Relaxed structures from a DFT study of Zr on Al's site in ScAl7N8 (Cm)

They can include metastable forms and reference structures, such as a clean host or a free molecule. Learned potentials proposed many of the starting structures, and made any amorphous part.

A periodic cell (Al27N32Sc4Zr, charge +1), relaxed in r2SCAN:
64
Lattice="-5.0116 6.3218 5.4805 5.0116 6.3218 -5.4805 -5.0257 6.3218 -5.484" pbc="T T T"
Al 0.068 11.016 -8.236
N -0.641 9.494 -7.419
Al -2.52 9.424 -7.328
Zr -2.511 12.644 -7.322
N -0.433 12.645 -7.297
Al 0.025 6.323 -5.46
N 1.982 6.323 -5.454
Al -4.99 9.484 -5.461
N -3.038 9.492 -5.474
Sc -0.014 9.494 -5.485
N 2.056 9.51 -5.505
Al -4.991 15.806 -5.461
N -3.039 15.797 -5.474
N -3.023 12.645 -5.356
Al -2.472 7.884 -4.562
Al 2.553 7.953 -4.598
N -0.599 7.814 -4.518
N -5.606 7.996 -4.496
N -5.612 10.948 -4.478
Al -2.475 11.051 -4.487
N -0.593 11.167 -4.492
Al -2.474 14.238 -4.487
N -5.611 14.341 -4.477
N -5.606 17.294 -4.495
N 1.885 4.624 -2.809
Al -0.026 4.717 -2.762
Al -0.025 7.928 -2.762
Al -4.943 7.952 -2.757
N 1.886 8.021 -2.808
N -3.048 4.727 -2.742
N -3.048 7.919 -2.742
Al -4.993 11.043 -2.723
N -3.091 11.042 -2.7
Al 0.021 11.093 -2.727
Al -4.993 14.246 -2.722
N -3.09 14.247 -2.7
Al -2.489 6.323 -1.856
N -0.559 6.323 -1.945
N -5.653 9.473 -1.938
N -0.644 12.645 -1.934
N -0.532 3.148 -1.82
Al -2.439 3.164 -1.828
Al -7.532 9.544 -1.848
Al -2.439 9.482 -1.826
N -0.532 9.497 -1.821
Al -7.456 12.645 -1.83
N -5.541 12.644 -1.828
Al -2.521 12.644 -1.838
N -2.974 6.323 0.015
Sc -0.088 6.323 0.047
Sc -5.027 9.474 -0.004
N -2.957 9.457 -0.024
N -7.976 12.644 -0.014
Sc -0.007 12.644 -0.007
Al -4.922 6.322 0.063
Al -2.458 11.014 0.882
Al -7.484 11.083 0.919
Al -2.462 4.717 0.956
N -5.604 7.8 0.989
Al -2.461 7.929 0.955
N -5.611 11.153 0.963
N -3.085 4.781 2.753
Al -4.99 7.874 2.753
N -3.085 7.864 2.753

A periodic cell (Al27N32Sc4Zr, charge -1, atomic moments summing to 1.3 μB), relaxed in r2SCAN:
64
Lattice="-5.0116 6.3218 5.4805 5.0116 6.3218 -5.4805 -5.0257 6.3218 -5.484" pbc="T T T"
Al 0.015 11.058 -8.212
N -0.635 9.487 -7.424
Al -2.512 9.433 -7.348
Zr -2.799 12.645 -7.267
N -0.465 12.645 -7.279
N 1.991 6.323 -5.459
Al -4.972 9.512 -5.465
N -3.019 9.494 -5.474
Sc -0.004 9.489 -5.491
N 2.063 9.526 -5.514
Al -4.971 15.777 -5.465
N -3.019 15.795 -5.474
Al 0.031 6.323 -5.449
N -2.94 12.645 -5.146
Al -2.481 7.886 -4.558
Al 2.568 7.97 -4.598
N -0.614 7.817 -4.53
N -5.589 8.006 -4.509
N -5.611 10.95 -4.479
N -0.554 11.144 -4.473
N -5.611 14.339 -4.479
N -5.589 17.283 -4.509
Al -2.443 11.052 -4.45
Al -2.443 14.237 -4.45
N 1.863 4.525 -2.891
N 1.863 8.121 -2.891
Al -0.009 4.702 -2.763
Al -0.008 7.943 -2.763
N -3.077 4.728 -2.75
Al -4.996 7.91 -2.731
N -3.077 7.918 -2.75
Al -4.98 11.042 -2.74
N -3.081 11.019 -2.666
Al 0.043 11.089 -2.721
Al -4.98 14.247 -2.74
N -3.081 14.271 -2.666
N -0.606 6.323 -2.035
Al -2.499 6.323 -1.866
Al -7.523 9.535 -1.867
N -5.647 9.481 -1.944
N -0.639 12.645 -1.938
N -0.542 3.137 -1.818
Al -2.443 3.186 -1.823
Al -2.443 9.46 -1.823
N -0.542 9.509 -1.819
Al -7.439 12.645 -1.824
N -5.525 12.645 -1.823
Al -2.52 12.645 -1.844
Al -4.977 6.323 0.032
N -2.999 6.323 0.008
Sc 0.004 6.323 -0.012
N -2.948 9.441 -0.033
Sc -5.015 9.479 -0.011
N -7.982 12.645 -0.015
Sc -0.014 12.644 -0.003
Al -2.452 4.738 0.946
Al -2.452 7.908 0.946
Al -2.444 10.997 0.882
Al -7.492 11.081 0.922
N -5.565 7.824 1.007
N -5.626 11.151 0.95
N -3.067 4.798 2.762
N -3.067 7.848 2.762
Al -4.969 7.878 2.759

A periodic cell (Al27N32Sc4Zr, charge -3), relaxed in r2SCAN:
64
Lattice="-5.0116 6.3218 5.4805 5.0116 6.3218 -5.4805 -5.0257 6.3218 -5.484" pbc="T T T"
Al 0 11.061 -8.218
Al -2.486 9.444 -7.352
N -0.611 9.479 -7.414
Zr -2.929 12.643 -7.261
N -0.44 12.645 -7.292
N 2.023 6.323 -5.469
N -2.97 9.481 -5.47
Sc -0.003 9.48 -5.471
N 2.068 9.532 -5.532
Al -4.925 9.572 -5.502
Al -4.925 15.718 -5.502
N -2.97 15.808 -5.47
Al 0.064 6.322 -5.403
N -2.933 12.645 -5.117
Al 2.606 7.984 -4.606
N -0.589 7.812 -4.501
Al -2.45 7.882 -4.541
N -5.55 8.028 -4.537
N -5.621 10.939 -4.457
Al -2.43 11.064 -4.466
N -0.531 11.151 -4.473
Al -2.43 14.226 -4.465
N -5.621 14.351 -4.458
N -5.55 17.262 -4.537
N 1.892 4.477 -2.934
N 1.892 8.168 -2.933
N -3.097 4.715 -2.758
N -3.096 7.931 -2.758
Al 0.041 4.722 -2.688
Al -5.011 7.906 -2.738
Al 0.041 7.923 -2.689
Al -4.967 11.047 -2.745
N -3.073 11.02 -2.671
Al 0.054 11.087 -2.722
Al -4.967 14.242 -2.745
N -3.073 14.269 -2.671
N -0.701 6.323 -2.068
Al -2.54 6.323 -1.872
Al -7.498 9.523 -1.871
N -5.623 9.488 -1.933
Al -2.504 12.645 -1.857
N -0.624 12.645 -1.943
N -0.555 3.111 -1.832
Al -2.441 3.188 -1.835
Al -2.44 9.457 -1.835
N -0.555 9.535 -1.832
Al -7.415 12.645 -1.809
N -5.502 12.645 -1.8
Sc -0.021 6.323 -0.06
N -2.943 9.436 -0.052
Sc -0.001 0.001 -0.001
Al -4.982 6.323 0.008
N -2.996 6.323 0.028
Sc -5.014 9.488 0.009
N -7.963 12.645 -0.005
Al -2.406 10.983 0.875
Al -7.462 11.086 0.94
Al -2.446 4.73 0.953
N -5.543 7.816 1.007
Al -2.446 7.915 0.952
N -5.601 11.155 0.98
N -3.055 4.806 2.78
N -3.055 7.84 2.78
Al -4.957 7.881 2.759

A periodic cell (Al27N32Sc4Zr, charge -3, atomic moments summing to 1.2 μB), relaxed in r2SCAN:
64
Lattice="-5.0116 6.3218 5.4805 5.0116 6.3218 -5.4805 -5.0257 6.3218 -5.484" pbc="T T T"
Al 0.003 11.008 -8.245
Al -2.474 9.411 -7.352
N -0.6 9.449 -7.409
Zr -2.766 12.608 -7.318
N -0.312 12.633 -7.308
Sc -5.013 6.344 -5.489
N -2.941 6.321 -5.477
N 2.037 6.324 -5.473
N -2.966 9.476 -5.475
Sc -0.003 9.478 -5.465
N 2.064 9.543 -5.529
Al -4.924 9.595 -5.526
Al -4.942 15.744 -5.491
N -2.989 15.809 -5.466
Al 0.076 6.316 -5.391
N -2.916 12.664 -5.182
Al 2.594 7.997 -4.61
N -5.568 8.051 -4.552
N -5.547 17.275 -4.561
N -0.58 7.808 -4.501
Al -2.447 7.881 -4.53
N -5.621 10.965 -4.454
Al -2.453 11.069 -4.479
N -0.563 11.142 -4.463
Al -2.443 14.238 -4.466
N -5.591 14.329 -4.474
N 2.001 4.447 -2.951
N 1.937 8.171 -2.907
N -3.128 4.677 -2.77
Al -5.025 7.955 -2.761
N -3.148 7.973 -2.786
Al 0.04 7.801 -2.699
N -3.063 11.027 -2.677
Al -4.964 11.053 -2.735
Al 0.054 11.068 -2.717
Al -4.956 14.222 -2.747
N -3.063 14.256 -2.672
Al 0.09 4.864 -2.607
N -0.974 6.376 -1.991
Al -2.42 9.439 -1.852
Al -7.498 9.545 -1.853
N -5.626 9.508 -1.906
Al -2.49 12.644 -1.853
N -0.612 12.639 -1.942
N -0.538 3.128 -1.846
Al -2.424 3.193 -1.84
Al -2.762 6.332 -1.844
N -0.52 9.489 -1.838
Al -7.415 12.639 -1.803
N -5.502 12.639 -1.791
Sc -0.043 6.284 -0.151
N -2.924 9.421 -0.065
Sc -4.991 9.506 0.039
Al -5.006 6.322 0.051
N -3.075 6.32 0.078
Al -2.395 10.973 0.843
Al -2.432 7.897 0.947
Al -2.456 4.744 0.958
N -5.565 7.832 1.011
Al -7.448 11.087 0.963
N -5.582 11.164 1.021
N -3.057 4.803 2.783
N -3.048 7.827 2.773
Al -4.954 7.891 2.757

A periodic cell (Al27N32Sc4Zr, charge -2, atomic moments summing to 0.7 μB), relaxed in r2SCAN:
64
Lattice="-5.0116 6.3218 5.4805 5.0116 6.3218 -5.4805 -5.0257 6.3218 -5.484" pbc="T T T"
Al 0.002 11.058 -8.217
Al -2.511 9.439 -7.357
N -0.635 9.48 -7.431
N -0.458 12.636 -7.286
Zr -2.882 12.612 -7.244
N 1.995 6.326 -5.466
Sc 4.995 6.337 -5.486
N -2.99 9.482 -5.474
Sc -0.024 9.488 -5.492
N 2.042 9.531 -5.519
Al -4.947 9.564 -5.495
Al -4.967 15.762 -5.472
N -3.014 15.803 -5.469
Al 0.034 6.318 -5.427
N -2.946 12.659 -5.12
Al -2.477 7.882 -4.551
Al 2.572 7.983 -4.595
N -0.612 7.815 -4.526
N -5.582 8.03 -4.525
Al -2.451 11.062 -4.461
N -0.557 11.147 -4.47
Al -2.448 14.242 -4.45
N -5.616 14.344 -4.477
N -5.578 17.286 -4.526
N -5.644 10.936 -4.448
N 1.879 4.498 -2.935
N 1.859 8.147 -2.907
N -3.091 4.724 -2.751
N -3.102 7.924 -2.757
Al 0.002 7.946 -2.753
Al 0.016 4.711 -2.687
Al -5.023 7.907 -2.733
Al -4.988 11.039 -2.732
N -3.089 11.016 -2.668
Al 0.037 11.086 -2.718
Al -4.985 14.24 -2.749
N -3.091 14.27 -2.665
N -0.664 6.351 -2.061
Al -2.526 6.329 -1.871
Al -7.523 9.526 -1.866
N -5.647 9.481 -1.923
Al -2.526 12.646 -1.852
N -0.646 12.642 -1.94
N -0.568 3.109 -1.829
Al -2.456 3.184 -1.824
Al -2.45 9.454 -1.832
N -0.554 9.516 -1.821
Al -7.44 12.643 -1.817
N -5.527 12.641 -1.81
Al -4.994 6.321 0.021
N -3.011 6.322 0.012
Sc -0.024 6.279 -0.04
N -2.948 9.437 -0.045
Sc -5.014 9.489 0.012
N -7.982 12.643 -0.01
Al -2.449 7.906 0.944
Al -2.431 10.996 0.864
Al -7.485 11.082 0.933
Al -2.471 4.734 0.954
N -5.565 7.823 1.005
N -5.621 11.153 0.985
N -3.076 4.8 2.776
N -3.07 7.841 2.765
Al -4.973 7.874 2.755

A periodic cell (Al27N32Sc4Zr, atomic moments summing to 0.7 μB), relaxed in r2SCAN:
64
Lattice="-5.0116 6.3218 5.4805 5.0116 6.3218 -5.4805 -5.0257 6.3218 -5.484" pbc="T T T"
Al 0.044 11.044 -8.221
N -0.637 9.489 -7.426
Zr -2.676 12.644 -7.36
Al -2.513 9.411 -7.329
N -0.445 12.644 -7.288
Al 0.024 6.323 -5.459
Sc 4.997 6.323 -5.479
Al -4.986 9.492 -5.459
N -3.034 9.496 -5.471
Sc -0.009 9.495 -5.494
N 2.059 9.521 -5.505
Sc -5.029 12.644 -5.475
Al -4.986 15.797 -5.458
N -3.034 15.793 -5.471
N 1.982 6.323 -5.439
N -2.963 12.645 -5.233
Al -2.483 7.887 -4.561
Al 2.556 7.969 -4.591
N -0.613 7.817 -4.533
N -5.603 8.003 -4.497
N -5.607 10.957 -4.487
Al -2.45 11.06 -4.462
N -0.566 11.154 -4.48
Al -2.45 14.23 -4.462
N -5.606 14.332 -4.487
N -5.603 17.287 -4.496
N 1.859 4.543 -2.838
Al -0.033 4.701 -2.779
Al -0.032 7.944 -2.779
N 1.859 8.102 -2.838
N -3.058 4.727 -2.744
Al -4.967 7.923 -2.741
N -3.058 7.919 -2.743
Al -4.983 11.043 -2.736
N -3.084 11.033 -2.676
Al 0.035 11.094 -2.722
Al -4.983 14.246 -2.736
N -3.084 14.256 -2.676
N -0.567 6.323 -2
Al -2.489 6.323 -1.859
N -5.649 9.479 -1.946
N -0.641 12.645 -1.93
N -0.539 3.142 -1.818
Al -2.442 3.173 -1.821
Al -2.442 9.473 -1.821
N -0.538 9.503 -1.818
Al -7.524 9.556 -1.848
Al -7.446 12.645 -1.826
N -5.532 12.645 -1.83
Al -2.519 12.645 -1.829
Al -4.957 6.323 0.041
N -2.99 6.323 0.009
N -2.952 9.446 -0.025
Sc -5.021 9.472 -0.013
N -7.983 12.645 -0.014
Al -2.454 4.736 0.947
Al -2.454 7.909 0.947
Al -2.456 10.998 0.889
Al -7.495 11.08 0.92
N -5.625 11.151 0.948
N -5.578 7.814 1.001
N -3.072 4.795 2.756
Al -4.976 7.873 2.758
N -3.072 7.85 2.756

A periodic cell (Al27N32Sc4Zr, charge +1), relaxed in r2SCAN:
64
Lattice="-5.0116 6.3218 5.4805 5.0116 6.3218 -5.4805 -5.0257 6.3218 -5.484" pbc="T T T"
Al 0.014 11.051 -8.198
N -0.639 9.474 -7.418
Al -2.522 9.476 -7.325
Al -2.452 12.642 -7.302
N -0.537 12.643 -7.294
Zr -0.067 6.323 -5.468
N 2.048 6.32 -5.463
Al -4.994 9.468 -5.465
N -3.05 9.491 -5.473
Sc -0.006 9.538 -5.483
N 2.061 9.468 -5.479
N -2.977 12.642 -5.487
Al -4.994 15.816 -5.465
N -3.051 15.793 -5.473
Al -2.52 7.936 -4.507
Al 2.589 7.931 -4.522
N -5.571 7.974 -4.491
N -5.616 10.947 -4.53
Al -2.481 11.085 -4.546
N -0.603 11.174 -4.489
Al -2.481 14.199 -4.546
N -5.617 14.338 -4.53
N -5.57 17.31 -4.49
N -0.638 7.937 -4.406
Al -4.987 11.009 -2.795
Al -4.988 14.275 -2.795
N -3.095 4.722 -2.703
Al 0.04 4.725 -2.668
N 1.942 4.752 -2.725
Al -4.997 7.912 -2.719
N -3.095 7.918 -2.703
Al 0.04 7.915 -2.669
N 1.943 7.888 -2.725
N -3.083 11.052 -2.729
Al 0.018 11.079 -2.737
N -3.084 14.232 -2.729
N -5.596 12.642 -2.005
N -0.622 6.32 -1.947
N -5.651 9.489 -1.936
Al -7.501 12.642 -1.898
Al -2.476 12.642 -1.867
N -0.602 12.642 -1.921
Al -2.443 3.149 -1.821
N -0.531 3.136 -1.806
Al -2.512 6.32 -1.838
Al -7.534 9.486 -1.845
Al -2.444 9.491 -1.82
N -0.532 9.505 -1.806
Al -4.983 6.319 0.029
N -3.03 6.32 0.017
Sc -0.02 6.321 0.003
Sc -5.018 9.423 -0.003
N -2.951 9.495 0.003
Sc -9.97 12.643 -0.007
N -7.842 12.641 -0.007
Al -2.466 4.72 0.937
Al -2.466 7.92 0.936
N -5.614 7.786 0.992
Al -7.532 11.025 0.974
Al -2.422 11.031 0.959
N -5.649 11.027 1.074
N -3.092 4.741 2.743
Al -4.993 7.883 2.744
N -3.092 7.899 2.742

A periodic cell (Al27N32Sc4Zr, charge -1), relaxed in r2SCAN:
64
Lattice="-5.0116 6.3218 5.4805 5.0116 6.3218 -5.4805 -5.0257 6.3218 -5.484" pbc="T T T"
Al 0.007 11.06 -8.185
N -0.681 9.516 -7.442
Al -2.54 9.486 -7.335
Al -2.462 12.642 -7.321
N -0.558 12.642 -7.304
Al -2.539 15.798 -7.335
Sc -0.021 9.335 -5.5
Al -4.988 9.468 -5.467
N -3.056 9.476 -5.481
N 2.082 9.482 -5.479
N -2.945 12.643 -5.493
Al -4.989 15.816 -5.466
N -3.057 15.808 -5.481
Sc -5.016 12.641 -5.419
Al -2.45 11.057 -4.574
Al -2.45 14.228 -4.574
Al -2.54 7.874 -4.508
N -5.56 8 -4.475
Al 2.608 7.952 -4.534
N -5.616 10.932 -4.524
N -0.58 11.123 -4.54
N -5.616 14.35 -4.524
N -5.56 17.286 -4.476
N -0.726 7.833 -4.33
Al -5.004 10.979 -2.772
N -3.071 11.047 -2.752
Al 0.034 11.049 -2.791
N -3.071 14.237 -2.751
Al -5.005 14.306 -2.77
N -3.119 4.732 -2.679
Al -0.006 4.761 -2.677
N 1.915 4.762 -2.744
Al -5.005 7.903 -2.704
N -3.119 7.909 -2.68
Al -0.005 7.88 -2.678
N 1.916 7.879 -2.742
N -5.652 12.641 -2.108
N -5.69 9.449 -1.96
Al -2.398 12.642 -1.952
N -0.554 12.641 -2.025
Al -7.543 12.642 -1.885
N -0.531 3.132 -1.808
Al -2.445 3.16 -1.818
Al -2.515 6.32 -1.811
N -0.628 6.321 -1.848
Al -2.444 9.48 -1.818
N -0.531 9.508 -1.807
Zr -4.836 12.641 -0.224
Al -4.996 6.32 0.024
N -3.04 6.32 0.033
N -2.93 9.48 0.001
Sc -5.032 9.627 -0.018
N -8.011 12.642 -0.037
N -2.726 12.643 -0.039
Sc -0.082 12.643 -0.031
Al -2.472 4.719 0.928
N -5.592 7.84 0.94
Al -2.471 7.921 0.928
Al -2.404 11.011 0.945
Al -7.553 11.087 0.973
N -5.739 11.128 1.151
N -3.091 4.729 2.728
Al -4.978 7.911 2.69
N -3.092 7.911 2.727

A periodic cell (Al27N32Sc4Zr, charge -3), relaxed in r2SCAN:
64
Lattice="-5.0116 6.3218 5.4805 5.0116 6.3218 -5.4805 -5.0257 6.3218 -5.484" pbc="T T T"
Al 0.01 11.081 -8.18
N -0.673 9.553 -7.459
Al -2.516 9.476 -7.332
Al -2.456 12.642 -7.298
N -0.556 12.642 -7.282
Sc -0.031 9.247 -5.515
N -3.048 9.47 -5.477
N 2.087 9.466 -5.481
N -2.942 12.642 -5.472
N -3.047 15.814 -5.476
Al -4.984 9.433 -5.434
Al -4.983 15.852 -5.436
Sc -5.017 12.642 -5.311
Al 2.566 7.897 -4.566
Al -2.413 11.048 -4.576
N -0.554 11.114 -4.56
Al -2.413 14.235 -4.576
Al -2.505 7.89 -4.493
N -5.566 7.967 -4.456
N -5.609 10.889 -4.501
N -5.609 14.396 -4.505
N -5.567 17.316 -4.456
N -0.732 7.913 -4.183
N -3.037 11.028 -2.782
Al 0.016 11.043 -2.802
N -3.038 14.256 -2.781
N -3.118 4.744 -2.659
N 1.936 4.765 -2.715
Al -5.001 7.88 -2.699
N -3.118 7.896 -2.66
N 1.935 7.874 -2.716
Al -4.975 10.953 -2.729
Al -4.975 14.332 -2.736
Al 0.035 4.751 -2.594
Al 0.034 7.888 -2.596
N -5.672 12.646 -2.255
N -5.686 9.406 -1.98
N -0.571 12.642 -2.044
Al -7.528 9.485 -1.852
Al -7.538 12.641 -1.933
Al -2.442 12.641 -1.899
N -0.516 3.11 -1.758
Al -2.431 3.153 -1.81
Al -2.482 6.32 -1.797
N -0.593 6.32 -1.755
Al -2.432 9.487 -1.81
N -0.516 9.53 -1.759
Zr -5.215 12.638 -0.278
N -2.745 12.642 -0.05
Sc -0.066 12.642 -0.059
Al -4.975 6.321 0.031
N -3.016 6.32 0.048
N -2.925 9.497 -0.001
Sc -5.045 9.718 -0.036
N -7.931 12.643 -0.047
Al -2.466 4.689 0.931
N -5.566 7.848 0.921
Al -2.467 7.952 0.93
Al -2.447 11.065 0.914
Al -7.516 11.073 0.987
N -5.743 11.05 1.3
N -3.112 4.716 2.717
Al -4.995 7.92 2.679
N -3.111 7.924 2.717

A periodic cell (Al27N32Sc4Zr, charge -3, atomic moments summing to 1.1 μB), relaxed in r2SCAN:
64
Lattice="-5.0116 6.3218 5.4805 5.0116 6.3218 -5.4805 -5.0257 6.3218 -5.484" pbc="T T T"
Al 0.019 11.08 -8.198
N -0.67 9.558 -7.474
Al -2.513 9.468 -7.324
Al -2.457 12.643 -7.292
N -0.55 12.632 -7.286
Sc -0.034 9.308 -5.523
N -3.051 9.477 -5.474
N 2.082 9.464 -5.478
N -2.955 12.643 -5.471
N -3.044 15.809 -5.475
Al -4.978 15.857 -5.457
Al -4.984 9.432 -5.434
Sc -5.03 12.636 -5.294
Al 2.565 7.896 -4.552
Al -2.433 11.055 -4.564
N -0.571 11.126 -4.551
Al -2.428 14.228 -4.566
N -5.571 7.942 -4.485
Al -2.492 7.903 -4.503
N -5.61 10.873 -4.497
N -5.613 14.415 -4.536
N -5.569 17.325 -4.477
N -0.707 7.914 -4.216
N -3.043 11.033 -2.768
Al 0.01 11.055 -2.797
Al -4.985 14.331 -2.756
N -3.041 14.254 -2.765
N -3.101 4.739 -2.675
N 1.947 4.76 -2.704
Al -4.997 7.863 -2.724
N -3.108 7.893 -2.67
N 1.931 7.876 -2.712
Al -5.005 10.983 -2.678
Al 0.047 4.748 -2.581
Al 0.031 7.885 -2.6
N -5.67 12.682 -2.324
N -5.696 9.37 -2.012
N -0.597 12.644 -2.022
Al -7.526 9.491 -1.851
Al -7.49 12.647 -1.929
Al -2.473 12.637 -1.875
N -0.52 3.111 -1.76
Al -2.428 3.151 -1.81
Al -2.482 6.317 -1.796
N -0.597 6.319 -1.763
Al -2.439 9.492 -1.814
N -0.523 9.529 -1.778
Zr -5.182 12.643 -0.202
Sc -5.059 9.672 -0.067
Sc 0.001 12.636 -0.061
Al -4.982 6.323 0.035
N -2.944 9.503 0.001
N -7.897 12.638 -0.035
N -2.836 12.634 -0.013
N -3.018 6.32 0.05
Al -2.456 4.689 0.942
N -5.58 7.843 0.929
Al -2.465 7.955 0.936
Al -2.442 11.058 0.936
Al -7.48 11.06 0.975
N -5.69 11.049 1.286
N -3.115 4.727 2.724
Al -5.002 7.914 2.686
N -3.116 7.919 2.725

A periodic cell (Al27N32Sc4Zr, charge -2, atomic moments summing to 0.6 μB), relaxed in r2SCAN:
64
Lattice="-5.0116 6.3218 5.4805 5.0116 6.3218 -5.4805 -5.0257 6.3218 -5.484" pbc="T T T"
Al -0.009 11.059 -8.18
N -0.681 9.514 -7.435
Al -2.538 9.49 -7.34
Al -2.469 12.642 -7.33
N -0.569 12.642 -7.301
Al -2.537 15.795 -7.34
Sc 0.01 9.288 -5.497
Al -4.997 9.464 -5.455
N -3.066 9.478 -5.489
N 2.114 9.512 -5.493
N -2.934 12.642 -5.495
Al -4.998 15.82 -5.455
N -3.066 15.806 -5.489
Sc -5.003 12.642 -5.399
Al 2.57 7.941 -4.582
Al -2.427 11.048 -4.586
N -0.562 11.114 -4.551
Al -2.428 14.236 -4.586
Al -2.57 7.877 -4.503
N -5.573 8.004 -4.463
N -5.601 10.935 -4.507
N -5.601 14.349 -4.508
N -5.574 17.281 -4.463
N -0.778 7.863 -4.278
N 1.91 4.764 -2.753
N 1.91 7.877 -2.752
N -3.051 11.039 -2.774
Al 0.039 11.047 -2.801
N -3.052 14.245 -2.775
N -3.139 4.736 -2.67
Al -0.008 4.756 -2.664
Al -5.02 7.903 -2.7
N -3.138 7.904 -2.67
Al -0.008 7.883 -2.664
Al -4.985 10.98 -2.749
Al -4.986 14.305 -2.749
N -5.648 12.642 -2.112
N -0.543 12.642 -2.051
N -5.692 9.448 -1.954
Al -2.395 12.642 -1.957
Al -7.541 12.642 -1.886
N -0.523 3.124 -1.797
Al -2.437 3.163 -1.826
Al -2.516 6.32 -1.811
N -0.625 6.32 -1.825
Al -2.436 9.477 -1.827
N -0.522 9.516 -1.797
Zr -4.902 12.641 -0.195
N -2.639 12.643 -0.078
Al -4.993 6.32 0.022
N -3.037 6.32 0.035
N -2.896 9.45 -0.013
Sc -5 9.675 -0.017
N -8.022 12.642 -0.043
Sc -0.134 12.642 -0.04
Al -2.457 4.725 0.929
N -5.574 7.848 0.929
Al -2.456 7.915 0.929
Al -2.443 11.021 0.898
Al -7.583 11.085 0.977
N -5.791 11.098 1.203
N -3.086 4.727 2.724
Al -4.973 7.915 2.679
N -3.086 7.914 2.724

A periodic cell (Al27N32Sc4Zr, charge -2, atomic moments summing to 1.7 μB), relaxed in r2SCAN:
64
Lattice="-5.0116 6.3218 5.4805 5.0116 6.3218 -5.4805 -5.0257 6.3218 -5.484" pbc="T T T"
Al -0.001 11.061 -8.191
N -0.687 9.523 -7.452
Al -2.54 9.484 -7.342
Al -2.467 12.642 -7.324
N -0.563 12.642 -7.303
Al -2.539 15.8 -7.342
Sc 0.011 9.327 -5.522
Al -4.998 9.465 -5.456
N -3.07 9.479 -5.493
N 2.111 9.498 -5.49
N -2.944 12.642 -5.496
Al -4.998 15.82 -5.456
N -3.07 15.804 -5.493
Sc -5.014 12.642 -5.393
Al 2.582 7.935 -4.569
Al -2.441 11.051 -4.583
N -0.575 11.121 -4.553
Al -2.441 14.233 -4.583
Al -2.559 7.892 -4.513
N -5.564 7.994 -4.473
N -5.6 10.928 -4.508
N -5.6 14.356 -4.508
N -5.564 17.29 -4.473
N -0.757 7.902 -4.282
N -3.055 11.038 -2.775
Al 0.027 11.051 -2.801
N -3.055 14.247 -2.775
N -3.127 4.735 -2.677
Al 0.001 4.745 -2.654
N 1.914 4.764 -2.748
Al -5.013 7.901 -2.711
N -3.128 7.905 -2.677
Al 0 7.896 -2.654
N 1.913 7.877 -2.747
Al -4.996 11.002 -2.722
Al -4.997 14.282 -2.722
N -5.669 12.642 -2.163
N -5.698 9.44 -1.972
N -0.56 12.642 -2.045
Al -7.519 12.642 -1.898
Al -2.42 12.642 -1.942
N -0.527 3.121 -1.796
Al -2.439 3.156 -1.828
Al -2.513 6.32 -1.812
N -0.622 6.32 -1.837
Al -2.439 9.485 -1.828
N -0.527 9.519 -1.795
Zr -4.917 12.642 -0.098
N -2.653 12.642 -0.059
Al -4.993 6.32 0.022
N -3.034 6.32 0.034
N -2.901 9.464 -0.01
Sc -5.001 9.635 -0.041
N -7.989 12.642 -0.04
Sc -0.103 12.642 -0.049
Al -2.452 4.72 0.933
N -5.586 7.841 0.928
Al -2.452 7.921 0.933
Al -2.43 11.028 0.911
Al -7.57 11.07 0.967
N -5.769 11.059 1.198
N -3.1 4.726 2.722
Al -4.984 7.911 2.679
N -3.1 7.914 2.722

A periodic cell (Al27N32Sc4Zr, atomic moments summing to 0.6 μB), relaxed in r2SCAN:
64
Lattice="-5.0116 6.3218 5.4805 5.0116 6.3218 -5.4805 -5.0257 6.3218 -5.484" pbc="T T T"
Al 0.013 11.062 -8.2
N -0.668 9.51 -7.44
Al -2.534 9.485 -7.321
Al -2.457 12.641 -7.304
N -0.545 12.647 -7.292
Al -2.527 15.807 -7.329
Zr -0.078 6.408 -5.533
Sc 0.038 9.444 -5.521
Al -5.011 9.468 -5.468
N -3.079 9.489 -5.474
N 2.12 9.484 -5.483
Sc -5.035 12.648 -5.455
N -2.966 12.639 -5.486
N -3.043 15.798 -5.472
Al -4.987 15.818 -5.446
Al -2.462 11.067 -4.555
Al -2.47 14.2 -4.551
Al -2.554 7.947 -4.488
Al 2.582 7.915 -4.549
N -5.566 7.972 -4.484
N -5.611 10.946 -4.529
N -0.592 11.142 -4.506
N -5.602 14.345 -4.501
N -5.568 17.31 -4.487
N -0.722 7.953 -4.335
Al -4.989 11.003 -2.799
Al 0.013 11.06 -2.757
N -3.093 4.728 -2.704
Al 0.037 4.733 -2.676
N 1.937 4.759 -2.723
Al -5.009 7.913 -2.709
N -3.119 7.92 -2.678
Al 0.019 7.914 -2.659
N 1.931 7.887 -2.734
N -3.08 11.047 -2.731
N -3.059 14.234 -2.742
Al -4.976 14.282 -2.737
N -5.634 12.621 -2.059
N -0.623 6.317 -1.914
N -5.659 9.49 -1.935
Al -7.519 12.636 -1.913
Al -2.463 12.641 -1.865
N -0.588 12.635 -1.945
N -0.522 3.132 -1.811
Al -2.429 3.151 -1.825
Al -2.512 6.322 -1.827
Al -2.443 9.489 -1.809
N -0.531 9.506 -1.782
Al -4.985 6.3 0.032
N -3.027 6.324 0.026
Sc -5.014 9.443 0.007
N -2.944 9.491 0.012
Sc -9.992 12.638 -0.016
N -7.854 12.647 -0.017
N -2.904 12.615 0.008
Al -2.46 4.722 0.934
Al -2.454 7.924 0.945
N -5.606 7.784 0.98
Al -7.502 11.035 0.973
Al -2.425 11.036 0.957
N -5.633 11.029 1.087
N -3.1 4.732 2.735
Al -4.993 7.885 2.733
N -3.098 7.903 2.741
